Relaxed structures from a DFT study of an adatom of Au on free-standing monolayer 1T-ZrSe2

They can include metastable forms and reference structures, such as a clean host or a free molecule. Learned potentials proposed many of the starting structures, and made any amorphous part.

A slab (AuSe72Zr36, charge +2, net moment 1 μB), relaxed in r2SCAN+rVV10:
109
Lattice="22.7573 0 0 -11.3786 19.7084 0 0 0 19" pbc="T T F"
Se 9.482 7.666 7.547
Se 5.658 1.077 7.638
Se 9.48 1.077 7.588
Se 13.303 1.079 7.627
Se 3.783 4.374 7.607
Se 7.572 4.367 7.568
Se 11.387 4.369 7.565
Se 15.177 4.379 7.599
Se 1.865 7.648 7.63
Se 5.672 7.661 7.565
Se 13.291 7.665 7.569
Se 17.098 7.651 7.633
Se -3.782 10.947 7.617
Se -0.014 10.946 7.611
Se 3.776 10.959 7.584
Se 7.582 10.966 7.566
Se 11.386 10.968 7.572
Se 15.188 10.962 7.595
Se -5.689 14.249 7.622
Se -1.899 14.236 7.606
Se 1.893 14.249 7.609
Se 9.485 14.243 7.606
Se 5.69 14.269 7.628
Se 13.277 14.269 7.641
Se -3.806 17.511 7.619
Se 0.008 17.511 7.612
Se -1.897 7.64 7.677
Se -7.609 17.533 7.689
Se 3.816 17.533 7.672
Se 1.83 1.055 7.768
Se 17.135 1.057 7.751
Se -0.066 4.342 7.759
Se 19.034 4.345 7.754
Se 7.587 17.596 7.755
Se 11.382 17.598 7.767
Se 20.866 1.094 7.923
Zr 9.483 3.289 9.125
Zr 7.591 6.574 9.118
Zr 11.372 6.574 9.118
Zr 9.482 9.848 9.12
Zr 5.691 9.854 9.123
Zr 13.274 9.853 9.132
Zr 15.142 0.002 9.25
Zr 1.968 3.327 9.174
Zr 5.724 3.283 9.182
Zr 13.243 3.284 9.175
Zr 16.996 3.327 9.158
Zr 3.808 6.6 9.177
Zr 15.157 6.599 9.179
Zr -5.687 9.868 9.171
Zr -1.897 9.861 9.2
Zr 1.894 9.868 9.162
Zr -7.574 13.137 9.177
Zr -3.788 13.143 9.179
Zr -0.004 13.143 9.172
Zr 3.781 13.138 9.16
Zr 7.566 13.111 9.176
Zr 11.398 13.11 9.186
Zr 9.483 16.338 9.167
Zr -5.685 16.423 9.21
Zr -1.896 16.421 9.176
Zr 1.892 16.423 9.196
Zr -3.786 19.701 9.171
Zr -0.011 19.702 9.163
Zr 3.818 0.003 9.269
Zr -3.808 6.595 9.255
Zr 0.016 6.594 9.257
Zr 5.679 16.402 9.253
Zr 13.286 16.4 9.266
Zr -1.897 3.336 9.431
Zr -11.34 19.686 9.448
Zr 7.543 19.686 9.428
Se 7.608 2.198 10.728
Se 11.357 2.197 10.722
Se 5.714 5.492 10.715
Se 9.482 5.481 10.686
Se 13.249 5.489 10.712
Se 3.808 8.778 10.722
Se 7.588 8.758 10.686
Se 11.372 8.756 10.689
Se 15.156 8.775 10.729
Se -5.687 12.044 10.747
Se 1.898 12.045 10.735
Se 5.682 12.024 10.721
Se 9.479 12.015 10.716
Se 13.28 12.022 10.733
Se -0.007 15.324 10.749
Se -1.894 18.616 10.741
Se 3.837 2.227 10.78
Se 15.128 2.224 10.765
Se 1.947 5.5 10.774
Se 17.017 5.495 10.769
Se -3.805 8.792 10.78
Se 0.015 8.794 10.777
Se -1.894 12.056 10.752
Se -7.564 15.301 10.79
Se -3.78 15.324 10.756
Se 3.772 15.302 10.773
Se 7.591 15.275 10.77
Se 11.368 15.275 10.779
Se -5.652 18.611 10.788
Se 1.863 18.611 10.774
Se -1.896 5.544 10.888
Se -9.421 18.579 10.899
Se 5.629 18.58 10.884
Se 0.222 2.322 11.02
Se 18.737 2.321 11.008
Se 9.479 18.357 11.016
Au 20.856 1.098 11.453

A slab (AuSe72Zr36, charge +2, net moment 1 μB), relaxed in r2SCAN+rVV10:
109
Lattice="22.7573 0 0 -11.3786 19.7084 0 0 0 19" pbc="T T F"
Se 7.59 10.931 7.549
Se 9.481 14.191 7.54
Se 11.363 17.406 7.531
Se 9.469 1.098 7.647
Se 11.385 4.352 7.648
Se 1.873 7.645 7.642
Se 5.691 7.649 7.602
Se 9.482 7.627 7.597
Se 13.29 7.623 7.612
Se -3.79 10.942 7.58
Se 11.385 10.912 7.556
Se 15.174 10.932 7.568
Se -0.013 10.957 7.574
Se 3.789 10.951 7.558
Se -5.688 14.244 7.567
Se 13.279 14.213 7.557
Se -1.9 14.261 7.567
Se 1.892 14.268 7.565
Se 5.689 14.258 7.57
Se 0.003 17.548 7.609
Se -7.595 17.552 7.634
Se -3.799 17.552 7.606
Se 3.802 17.57 7.636
Se 5.641 1.112 7.692
Se 13.296 1.101 7.675
Se 7.555 4.35 7.66
Se 3.751 4.378 7.743
Se 15.209 4.35 7.704
Se -1.895 7.637 7.668
Se 17.077 7.639 7.651
Se 7.599 17.599 7.694
Se 17.119 1.11 7.776
Se 1.822 1.176 7.827
Se 20.88 1.208 7.93
Se -0.063 4.304 7.903
Se 19.064 4.327 7.884
Zr 11.413 19.434 9.038
Zr 5.682 9.849 9.127
Zr 9.484 9.83 9.133
Zr 13.277 9.831 9.139
Zr 1.892 9.888 9.133
Zr -7.555 13.085 9.119
Zr 7.548 13.077 9.122
Zr 11.394 13.076 9.133
Zr -3.79 13.151 9.126
Zr -0.005 13.153 9.123
Zr 3.779 13.154 9.106
Zr 9.433 16.258 9.116
Zr -5.68 16.426 9.144
Zr 7.583 0.002 9.211
Zr 11.376 0.006 9.209
Zr 9.485 3.286 9.215
Zr 13.273 3.284 9.25
Zr 3.811 6.619 9.216
Zr 7.593 6.571 9.19
Zr 11.377 6.559 9.186
Zr 15.164 6.579 9.229
Zr -5.673 9.834 9.158
Zr -1.91 9.882 9.169
Zr 13.331 16.307 9.168
Zr -1.896 16.431 9.159
Zr 1.889 16.437 9.167
Zr 5.67 16.427 9.165
Zr 15.168 0.012 9.275
Zr 5.71 3.29 9.288
Zr 17.058 3.322 9.333
Zr -0.007 6.64 9.27
Zr 18.964 6.566 9.271
Zr -7.586 19.702 9.281
Zr 18.953 0.02 9.38
Zr 1.951 3.393 9.401
Zr -1.836 3.317 9.685
Se 3.799 8.832 10.733
Se 7.582 8.781 10.715
Se 11.374 8.771 10.719
Se 15.165 8.79 10.743
Se 9.474 12.025 10.687
Se 13.283 12.029 10.699
Se -5.689 12.069 10.708
Se -1.895 12.082 10.71
Se 1.895 12.075 10.696
Se 5.677 12.05 10.693
Se -7.574 15.299 10.724
Se -3.795 15.324 10.714
Se -0.006 15.327 10.718
Se 3.785 15.31 10.719
Se 7.58 15.273 10.71
Se 11.374 15.26 10.691
Se 7.596 2.178 10.807
Se 11.359 2.182 10.792
Se 5.704 5.516 10.79
Se 9.481 5.486 10.764
Se 13.257 5.493 10.785
Se -3.804 8.849 10.771
Se 0.01 8.853 10.766
Se -9.535 18.535 10.752
Se -5.689 18.573 10.781
Se -1.908 18.599 10.759
Se 1.87 18.589 10.782
Se 5.648 18.551 10.837
Se 3.82 2.163 10.872
Se 15.13 2.186 10.852
Se 17.04 5.526 10.852
Se 1.948 5.64 10.867
Se -1.924 5.701 10.945
Se 9.415 18.367 10.902
Se 18.861 2.177 11.015
Au 21.813 0.842 11.386
Se 0.156 2.955 11.469

A slab (AuSe72Zr36, charge +2, net moment 1 μB), relaxed in r2SCAN+rVV10:
109
Lattice="22.7573 0 0 -11.3786 19.7084 0 0 0 19" pbc="T T F"
Se 1.904 14.235 7.349
Se 1.9 1.093 7.436
Se 5.702 1.119 7.425
Se 9.483 1.116 7.407
Se 13.273 1.115 7.4
Se 17.059 1.118 7.41
Se 20.866 1.094 7.427
Se 0.004 4.352 7.424
Se 3.821 4.379 7.422
Se 7.589 4.384 7.441
Se 11.378 4.391 7.436
Se 15.168 4.385 7.43
Se 18.941 4.381 7.411
Se -1.903 7.654 7.377
Se 1.908 7.653 7.38
Se 5.71 7.657 7.414
Se 9.49 7.663 7.444
Se 13.268 7.664 7.441
Se 17.051 7.66 7.407
Se -3.807 10.943 7.372
Se 0.002 10.943 7.352
Se 3.81 10.941 7.372
Se 7.605 10.938 7.416
Se 11.38 10.946 7.447
Se 15.156 10.939 7.417
Se -5.704 14.233 7.387
Se -1.902 14.236 7.353
Se 5.708 14.231 7.381
Se 9.499 14.21 7.427
Se 13.263 14.21 7.43
Se -7.61 17.533 7.438
Se -3.801 17.531 7.383
Se -0.001 17.533 7.365
Se 3.802 17.53 7.372
Se 7.615 17.531 7.426
Se 11.383 17.517 7.438
Zr 0 0.002 8.875
Zr 0.001 6.592 8.943
Zr -1.894 9.863 8.923
Zr 1.897 9.864 8.924
Zr -3.783 13.137 8.928
Zr 0.002 13.14 8.909
Zr 3.787 13.137 8.923
Zr -1.888 16.419 8.923
Zr 1.892 16.419 8.916
Zr 5.673 16.414 8.943
Zr 3.861 0.022 8.979
Zr 11.381 0 8.953
Zr 18.901 0.02 8.965
Zr 1.947 3.333 8.971
Zr 5.722 3.303 9.028
Zr 9.493 3.29 9.004
Zr 13.267 3.29 8.996
Zr 17.039 3.302 9.011
Zr 20.812 3.333 8.963
Zr -3.802 6.595 8.965
Zr 3.804 6.595 8.972
Zr 7.596 6.575 9.01
Zr 11.38 6.57 9.02
Zr 15.164 6.575 9.002
Zr 9.482 9.844 9.013
Zr 13.278 9.843 9.013
Zr -5.687 9.855 8.964
Zr 5.69 9.855 8.965
Zr -7.566 13.118 8.98
Zr 7.57 13.119 8.976
Zr 11.38 13.102 9.034
Zr -5.67 16.413 8.955
Zr 9.469 16.357 8.975
Zr 13.291 16.355 8.979
Zr -3.764 19.704 8.972
Zr 3.768 19.706 8.958
Se 18.971 2.188 10.547
Se -1.897 5.5 10.526
Se 1.897 5.502 10.532
Se -3.775 8.774 10.52
Se 0.001 8.772 10.5
Se 3.779 8.777 10.524
Se -5.663 12.046 10.528
Se -1.885 12.048 10.489
Se 1.891 12.049 10.488
Se 5.667 12.049 10.525
Se -7.56 15.314 10.541
Se -3.776 15.322 10.505
Se 0.004 15.322 10.485
Se 3.782 15.325 10.497
Se 7.563 15.318 10.534
Se -5.661 18.603 10.538
Se -1.883 18.594 10.519
Se 1.892 18.594 10.513
Se 5.667 18.604 10.524
Se 3.787 2.189 10.56
Se 7.597 2.175 10.565
Se 11.383 2.171 10.552
Se 15.167 2.174 10.552
Se -0.002 2.335 10.598
Se 5.681 5.49 10.567
Se 9.482 5.471 10.578
Se 13.282 5.469 10.573
Se 17.08 5.486 10.556
Se 7.57 8.768 10.564
Se 11.381 8.76 10.582
Se 15.191 8.765 10.56
Se 9.465 12.045 10.572
Se 13.294 12.043 10.573
Se 11.379 15.338 10.564
Se -9.349 18.539 10.613
Se 9.356 18.547 10.601
Au -11.368 19.705 11.651

A slab (AuSe72Zr36, charge +1), relaxed in r2SCAN+rVV10:
109
Lattice="22.7573 0 0 -11.3786 19.7084 0 0 0 19" pbc="T T F"
Se 5.664 1.077 7.639
Se 9.481 1.077 7.597
Se 13.301 1.078 7.632
Se 3.789 4.376 7.608
Se 7.576 4.37 7.579
Se 11.388 4.371 7.577
Se 15.175 4.379 7.601
Se 1.871 7.649 7.635
Se 5.677 7.661 7.579
Se 9.483 7.665 7.565
Se 13.288 7.663 7.58
Se 17.095 7.652 7.636
Se -3.782 10.947 7.624
Se -0.01 10.946 7.62
Se 3.78 10.957 7.597
Se 7.584 10.962 7.581
Se 11.384 10.963 7.584
Se 15.186 10.959 7.603
Se -5.687 14.244 7.628
Se -1.897 14.233 7.618
Se 1.894 14.244 7.62
Se 9.485 14.236 7.61
Se 5.691 14.263 7.636
Se 13.277 14.263 7.644
Se -3.801 17.509 7.625
Se 0.007 17.509 7.62
Se 17.135 1.053 7.75
Se -1.895 7.64 7.677
Se -7.605 17.529 7.685
Se 3.816 17.53 7.675
Se 1.834 1.052 7.756
Se -0.065 4.343 7.752
Se 19.034 4.344 7.751
Se 7.586 17.593 7.753
Se 11.386 17.592 7.758
Se 20.863 1.093 7.918
Zr 9.483 3.287 9.135
Zr 7.592 6.572 9.134
Zr 11.374 6.572 9.134
Zr 9.483 9.847 9.137
Zr 5.692 9.852 9.137
Zr 13.274 9.852 9.141
Zr 1.966 3.324 9.16
Zr 5.723 3.281 9.186
Zr 13.243 3.282 9.18
Zr 16.998 3.323 9.152
Zr 3.807 6.598 9.184
Zr 15.159 6.598 9.182
Zr -5.685 9.864 9.177
Zr -1.896 9.857 9.201
Zr 1.895 9.865 9.172
Zr -7.572 13.134 9.182
Zr -3.787 13.141 9.188
Zr -0.003 13.14 9.183
Zr 3.782 13.135 9.172
Zr 7.567 13.111 9.187
Zr 11.399 13.11 9.193
Zr 9.483 16.34 9.16
Zr -5.685 16.421 9.208
Zr -1.896 16.418 9.186
Zr 1.892 16.421 9.199
Zr -3.783 19.7 9.175
Zr -0.007 19.7 9.171
Zr 3.822 0.001 9.261
Zr 15.146 0.001 9.25
Zr 0.016 6.592 9.253
Zr 18.949 6.589 9.252
Zr 5.678 16.399 9.254
Zr 13.288 16.396 9.261
Zr -1.893 3.332 9.427
Zr -11.333 19.681 9.431
Zr 7.548 19.682 9.427
Se 7.608 2.195 10.732
Se 11.36 2.195 10.728
Se 5.711 5.487 10.722
Se 9.483 5.476 10.699
Se 13.255 5.485 10.719
Se 3.808 8.774 10.73
Se 7.588 8.756 10.7
Se 11.376 8.755 10.702
Se 15.158 8.771 10.733
Se 1.899 12.043 10.745
Se 5.683 12.023 10.732
Se 9.481 12.018 10.726
Se 13.281 12.022 10.738
Se -1.894 18.615 10.747
Se 3.835 2.222 10.771
Se 15.134 2.223 10.763
Se 1.945 5.493 10.768
Se 17.021 5.49 10.765
Se -3.803 8.787 10.779
Se 0.014 8.788 10.778
Se -5.688 12.041 10.752
Se -1.893 12.051 10.757
Se -7.564 15.303 10.788
Se -3.782 15.324 10.76
Se -0.004 15.324 10.756
Se 3.774 15.303 10.778
Se 7.594 15.279 10.77
Se 11.371 15.278 10.774
Se -5.655 18.609 10.785
Se 1.866 18.609 10.776
Se -1.897 5.542 10.883
Se -9.423 18.581 10.889
Se 5.631 18.58 10.882
Se 0.225 2.319 11.007
Se 18.739 2.321 11.001
Se 9.484 18.355 11.007
Au 20.859 1.097 11.435

A slab (AuSe72Zr36, charge +1), relaxed in r2SCAN+rVV10:
109
Lattice="22.7573 0 0 -11.3786 19.7084 0 0 0 19" pbc="T T F"
Se 7.594 10.932 7.548
Se 9.488 14.185 7.539
Se 11.371 17.391 7.518
Se 9.465 1.096 7.642
Se 11.384 4.352 7.64
Se 1.874 7.641 7.646
Se 5.691 7.647 7.602
Se 9.482 7.626 7.595
Se 13.292 7.623 7.611
Se -3.789 10.939 7.588
Se 3.788 10.946 7.557
Se 11.387 10.91 7.56
Se 15.175 10.929 7.573
Se -0.015 10.954 7.578
Se -5.687 14.241 7.576
Se 13.28 14.207 7.564
Se -1.903 14.257 7.572
Se 1.888 14.265 7.561
Se 5.691 14.253 7.563
Se -7.594 17.549 7.643
Se -3.802 17.548 7.609
Se -0.002 17.543 7.605
Se 3.799 17.566 7.625
Se 5.636 1.111 7.698
Se 13.293 1.1 7.664
Se 7.55 4.348 7.661
Se 15.21 4.351 7.697
Se -1.891 7.635 7.672
Se 17.078 7.638 7.651
Se 7.603 17.591 7.681
Se 17.117 1.111 7.76
Se 1.832 1.178 7.829
Se 3.751 4.376 7.753
Se 20.885 1.206 7.92
Se -0.055 4.299 7.913
Se 19.07 4.324 7.881
Zr 11.417 19.425 9.01
Zr 5.682 9.845 9.124
Zr 9.488 9.827 9.134
Zr 13.28 9.826 9.142
Zr 1.893 9.887 9.134
Zr -7.55 13.079 9.124
Zr -3.786 13.147 9.134
Zr -0.004 13.148 9.124
Zr 7.548 13.072 9.119
Zr 11.399 13.071 9.141
Zr 3.779 13.154 9.098
Zr 9.434 16.251 9.107
Zr -5.676 16.422 9.149
Zr 11.379 0.001 9.199
Zr 9.488 3.282 9.206
Zr 13.274 3.278 9.239
Zr 3.813 6.617 9.221
Zr 7.596 6.569 9.19
Zr 11.38 6.554 9.181
Zr 15.167 6.575 9.226
Zr -5.668 9.83 9.164
Zr -1.909 9.877 9.176
Zr 13.339 16.3 9.176
Zr -1.893 16.426 9.161
Zr 1.889 16.432 9.16
Zr 5.669 16.427 9.151
Zr -3.792 19.706 9.208
Zr 15.17 0.007 9.26
Zr 5.715 3.287 9.295
Zr 17.057 3.319 9.321
Zr -0.004 6.64 9.272
Zr 18.965 6.56 9.266
Zr -7.581 19.698 9.292
Zr 18.953 0.019 9.353
Zr 1.955 3.394 9.413
Zr -1.833 3.316 9.687
Se 3.805 8.836 10.731
Se 7.582 8.779 10.711
Se 11.375 8.765 10.716
Se 15.167 8.783 10.743
Se 9.472 12.023 10.686
Se 13.286 12.024 10.702
Se -5.687 12.063 10.712
Se -1.89 12.078 10.713
Se 1.899 12.074 10.691
Se 5.679 12.054 10.687
Se -7.572 15.294 10.73
Se -3.791 15.321 10.717
Se -0.001 15.327 10.715
Se 3.789 15.309 10.707
Se 7.583 15.28 10.701
Se 11.372 15.259 10.689
Se -9.543 18.533 10.745
Se 7.603 2.175 10.805
Se 11.363 2.18 10.78
Se 15.133 2.182 10.839
Se 5.708 5.515 10.791
Se 9.484 5.482 10.757
Se 13.258 5.486 10.776
Se 17.043 5.518 10.846
Se -3.802 8.84 10.771
Se 0.014 8.848 10.768
Se -5.684 18.571 10.785
Se -1.904 18.599 10.754
Se 1.873 18.59 10.77
Se 5.651 18.551 10.818
Se 3.823 2.16 10.881
Se 1.955 5.644 10.87
Se -1.926 5.693 10.944
Se 9.414 18.373 10.887
Se 18.865 2.166 11
Au 21.849 0.828 11.366
Se 0.153 2.956 11.482

A slab (AuSe72Zr36, charge +1), relaxed in r2SCAN+rVV10:
109
Lattice="22.7573 0 0 -11.3786 19.7084 0 0 0 19" pbc="T T F"
Se 1.901 1.097 7.437
Se 5.702 1.118 7.423
Se 9.485 1.113 7.408
Se 13.274 1.112 7.407
Se 17.057 1.116 7.419
Se 20.859 1.096 7.434
Se 0.002 4.353 7.433
Se 3.818 4.379 7.424
Se 7.589 4.382 7.436
Se 11.379 4.388 7.432
Se 15.169 4.383 7.431
Se 18.943 4.38 7.419
Se -1.902 7.654 7.383
Se 1.905 7.653 7.384
Se 5.705 7.658 7.409
Se 9.489 7.662 7.433
Se 13.269 7.662 7.432
Se 17.054 7.659 7.407
Se -3.803 10.943 7.373
Se 0.001 10.944 7.357
Se 3.806 10.943 7.374
Se 7.6 10.94 7.409
Se 11.379 10.948 7.436
Se 15.159 10.94 7.409
Se -5.702 14.234 7.384
Se -1.9 14.237 7.358
Se 1.902 14.237 7.357
Se 5.704 14.233 7.383
Se 9.496 14.214 7.423
Se 13.263 14.213 7.424
Se -7.609 17.534 7.436
Se -3.798 17.53 7.384
Se 0.001 17.532 7.373
Se 3.8 17.531 7.382
Se 7.611 17.533 7.432
Se 11.381 17.516 7.437
Zr 0.003 0.001 8.867
Zr 0 6.592 8.95
Zr -1.894 9.863 8.926
Zr 1.896 9.863 8.927
Zr -3.783 13.136 8.928
Zr 0.001 13.139 8.915
Zr 3.786 13.137 8.927
Zr -1.889 16.419 8.927
Zr 1.89 16.419 8.927
Zr 5.67 16.414 8.948
Zr 3.862 0.019 8.978
Zr 11.381 0 8.959
Zr 15.147 -0.002 8.969
Zr 18.902 0.018 8.977
Zr 1.945 3.333 8.978
Zr 5.72 3.302 9.022
Zr 9.492 3.29 8.998
Zr 13.266 3.29 8.996
Zr 17.04 3.301 9.013
Zr 20.813 3.332 8.976
Zr -3.803 6.594 8.97
Zr 3.804 6.595 8.972
Zr 7.595 6.575 8.999
Zr 11.38 6.57 9.009
Zr 15.165 6.575 8.996
Zr 9.482 9.844 8.999
Zr 13.277 9.844 8.998
Zr -5.688 9.854 8.959
Zr 5.69 9.855 8.96
Zr -7.567 13.117 8.972
Zr 7.57 13.119 8.971
Zr 11.379 13.103 9.022
Zr -5.67 16.412 8.952
Zr 9.465 16.358 8.977
Zr 13.291 16.356 8.978
Zr -3.763 19.705 8.969
Se -1.899 5.504 10.532
Se 1.9 5.504 10.533
Se -3.779 8.777 10.52
Se 0.001 8.773 10.503
Se 3.781 8.777 10.521
Se -5.667 12.046 10.521
Se -1.888 12.048 10.491
Se 1.891 12.049 10.491
Se 5.669 12.047 10.521
Se -7.56 15.311 10.534
Se -3.779 15.322 10.504
Se 0.001 15.322 10.491
Se 3.782 15.323 10.503
Se 7.563 15.313 10.533
Se -5.66 18.603 10.533
Se -1.886 18.595 10.521
Se 1.889 18.595 10.52
Se 5.663 18.602 10.531
Se 3.79 2.189 10.557
Se 7.598 2.178 10.559
Se 11.381 2.175 10.55
Se 15.164 2.179 10.556
Se 18.967 2.189 10.554
Se -0.001 2.335 10.598
Se 5.684 5.49 10.561
Se 9.482 5.474 10.567
Se 13.279 5.473 10.565
Se 17.075 5.488 10.556
Se 7.573 8.768 10.552
Se 11.38 8.762 10.567
Se 15.187 8.767 10.551
Se 9.467 12.043 10.56
Se 13.291 12.042 10.56
Se 11.379 15.335 10.558
Se -9.349 18.538 10.603
Se 9.354 18.543 10.598
Au -11.37 19.702 11.643

A slab (AuSe72Zr36, net moment 1 μB), relaxed in r2SCAN+rVV10:
109
Lattice="22.7573 0 0 -11.3786 19.7084 0 0 0 19" pbc="T T F"
Se 9.479 1.078 7.64
Se 7.573 4.367 7.624
Se 11.387 4.368 7.617
Se 5.674 7.66 7.623
Se 9.481 7.665 7.599
Se 13.29 7.664 7.619
Se 3.779 10.956 7.638
Se 7.581 10.964 7.622
Se 11.384 10.967 7.625
Se 15.186 10.96 7.644
Se 5.656 1.076 7.687
Se 13.305 1.075 7.672
Se 3.773 4.367 7.671
Se 15.193 4.368 7.657
Se -1.894 7.637 7.727
Se 1.866 7.645 7.68
Se 17.101 7.649 7.677
Se -3.786 10.944 7.662
Se -0.007 10.943 7.66
Se -5.692 14.245 7.668
Se -1.898 14.234 7.651
Se 1.898 14.243 7.657
Se 5.69 14.269 7.676
Se 9.484 14.257 7.668
Se 13.277 14.271 7.688
Se -7.609 17.533 7.74
Se -3.805 17.515 7.667
Se 0.007 17.515 7.658
Se 3.817 17.532 7.721
Se 1.837 1.057 7.82
Se 17.132 1.056 7.803
Se -0.06 4.344 7.813
Se 19.031 4.346 7.806
Se 7.588 17.59 7.808
Se 11.383 17.591 7.818
Se 20.865 1.094 7.961
Zr 7.592 0.002 9.225
Zr 11.374 0.003 9.216
Zr 5.708 3.286 9.234
Zr 9.484 3.289 9.179
Zr 13.26 3.287 9.217
Zr 17.03 3.306 9.244
Zr 3.802 6.584 9.23
Zr 7.588 6.57 9.171
Zr 11.377 6.571 9.166
Zr 15.163 6.581 9.22
Zr -1.897 9.857 9.238
Zr 1.901 9.859 9.218
Zr 5.694 9.851 9.179
Zr 9.483 9.853 9.171
Zr 13.273 9.851 9.18
Zr 17.064 9.857 9.221
Zr -7.584 13.133 9.227
Zr -3.791 13.139 9.221
Zr -0.001 13.14 9.215
Zr 3.791 13.135 9.215
Zr 7.577 13.123 9.227
Zr 11.388 13.122 9.234
Zr -5.685 16.421 9.25
Zr -1.895 16.423 9.218
Zr 1.894 16.422 9.234
Zr 3.818 0.001 9.324
Zr 15.149 0.003 9.304
Zr 1.942 3.31 9.26
Zr 0.013 6.59 9.313
Zr 18.95 6.588 9.31
Zr -9.471 16.401 9.322
Zr 5.679 16.404 9.307
Zr 9.482 16.371 9.255
Zr -1.894 3.336 9.478
Zr -11.333 19.682 9.486
Zr 7.546 19.682 9.478
Se 9.484 5.481 10.737
Se 7.59 8.757 10.739
Se 11.373 8.754 10.738
Se 3.847 2.214 10.839
Se 7.61 2.198 10.778
Se 11.36 2.198 10.77
Se 15.12 2.212 10.821
Se 1.942 5.512 10.834
Se 5.715 5.491 10.775
Se 13.253 5.486 10.765
Se 17.022 5.507 10.824
Se -3.801 8.796 10.824
Se 0.01 8.798 10.824
Se 3.809 8.777 10.775
Se 15.155 8.772 10.773
Se -5.686 12.043 10.791
Se 1.896 12.045 10.784
Se 5.683 12.023 10.773
Se 9.48 12.015 10.774
Se 13.28 12.02 10.78
Se -1.894 12.055 10.791
Se -7.557 15.301 10.835
Se -3.779 15.322 10.796
Se -0.007 15.323 10.788
Se 3.765 15.302 10.819
Se 7.576 15.272 10.829
Se 11.383 15.272 10.837
Se -5.649 18.603 10.834
Se -1.893 18.613 10.787
Se 1.861 18.603 10.818
Se -1.897 5.545 10.949
Se 5.626 18.578 10.943
Se -9.422 18.578 10.96
Se 0.249 2.335 11.098
Se 18.715 2.331 11.085
Se 9.479 18.33 11.094
Au 20.863 1.098 11.401

A slab (AuSe72Zr36, net moment 1 μB), relaxed in r2SCAN+rVV10:
109
Lattice="22.7573 0 0 -11.3786 19.7084 0 0 0 19" pbc="T T F"
Se 9.488 14.184 7.549
Se 11.37 17.396 7.516
Se 5.696 7.647 7.618
Se 9.483 7.625 7.614
Se 13.29 7.621 7.629
Se -3.789 10.943 7.598
Se 7.594 10.932 7.556
Se 11.386 10.909 7.573
Se 15.173 10.929 7.579
Se -0.012 10.958 7.587
Se 3.79 10.951 7.573
Se -5.685 14.24 7.586
Se 13.28 14.207 7.569
Se -1.901 14.26 7.586
Se 1.89 14.267 7.581
Se 5.69 14.253 7.578
Se -7.59 17.549 7.647
Se 0 17.548 7.626
Se -3.799 17.551 7.618
Se 3.799 17.566 7.639
Se 5.642 1.113 7.706
Se 9.468 1.098 7.664
Se 13.292 1.101 7.686
Se 7.556 4.352 7.679
Se 11.383 4.352 7.659
Se 15.205 4.352 7.713
Se -1.893 7.638 7.678
Se 1.878 7.645 7.653
Se 17.074 7.639 7.661
Se 7.599 17.595 7.693
Se 17.117 1.108 7.776
Se 1.836 1.176 7.835
Se 3.75 4.376 7.751
Se 20.882 1.199 7.925
Se -0.047 4.307 7.913
Se 19.065 4.328 7.875
Zr 11.422 19.426 9.019
Zr 5.685 9.848 9.141
Zr 1.895 9.885 9.148
Zr -7.552 13.082 9.134
Zr -3.787 13.148 9.147
Zr 7.55 13.076 9.133
Zr 11.396 13.073 9.148
Zr -0.002 13.15 9.143
Zr 3.78 13.153 9.121
Zr 9.434 16.257 9.114
Zr 7.583 0 9.227
Zr 11.377 0 9.224
Zr 9.485 3.282 9.231
Zr 3.815 6.617 9.232
Zr 7.593 6.567 9.208
Zr 11.378 6.556 9.204
Zr 15.166 6.574 9.241
Zr -5.67 9.831 9.174
Zr 9.485 9.828 9.152
Zr 13.278 9.828 9.157
Zr -1.906 9.878 9.183
Zr 13.335 16.302 9.18
Zr -5.678 16.423 9.159
Zr -1.894 16.428 9.178
Zr 1.892 16.433 9.182
Zr 5.672 16.424 9.17
Zr 15.172 0.008 9.279
Zr 5.709 3.288 9.304
Zr 13.273 3.277 9.261
Zr 17.061 3.318 9.331
Zr -0.003 6.638 9.275
Zr 18.966 6.561 9.275
Zr -7.585 19.697 9.292
Zr 18.958 0.016 9.374
Zr 1.957 3.399 9.429
Zr -1.834 3.32 9.677
Se 7.58 8.78 10.729
Se 11.375 8.768 10.741
Se 9.474 12.026 10.702
Se 13.284 12.026 10.713
Se -5.688 12.063 10.724
Se -1.894 12.075 10.726
Se 1.899 12.072 10.711
Se 5.679 12.053 10.704
Se -7.577 15.296 10.743
Se -3.794 15.32 10.729
Se -0.004 15.326 10.737
Se 3.79 15.309 10.727
Se 7.586 15.28 10.723
Se 11.372 15.259 10.696
Se 7.596 2.175 10.828
Se 11.363 2.18 10.804
Se 5.705 5.514 10.81
Se 9.481 5.482 10.78
Se 13.261 5.488 10.798
Se -3.803 8.84 10.783
Se 0.011 8.846 10.776
Se 3.803 8.833 10.752
Se 15.168 8.784 10.756
Se -9.541 18.532 10.757
Se -5.692 18.568 10.796
Se -1.907 18.598 10.776
Se 1.874 18.589 10.792
Se 5.654 18.551 10.839
Se 3.821 2.157 10.889
Se 15.138 2.183 10.861
Se 17.045 5.517 10.857
Se 1.95 5.644 10.88
Se -1.924 5.691 10.948
Se 9.411 18.363 10.904
Se 18.868 2.172 11.008
Au 21.828 0.83 11.361
Se 0.145 2.951 11.485
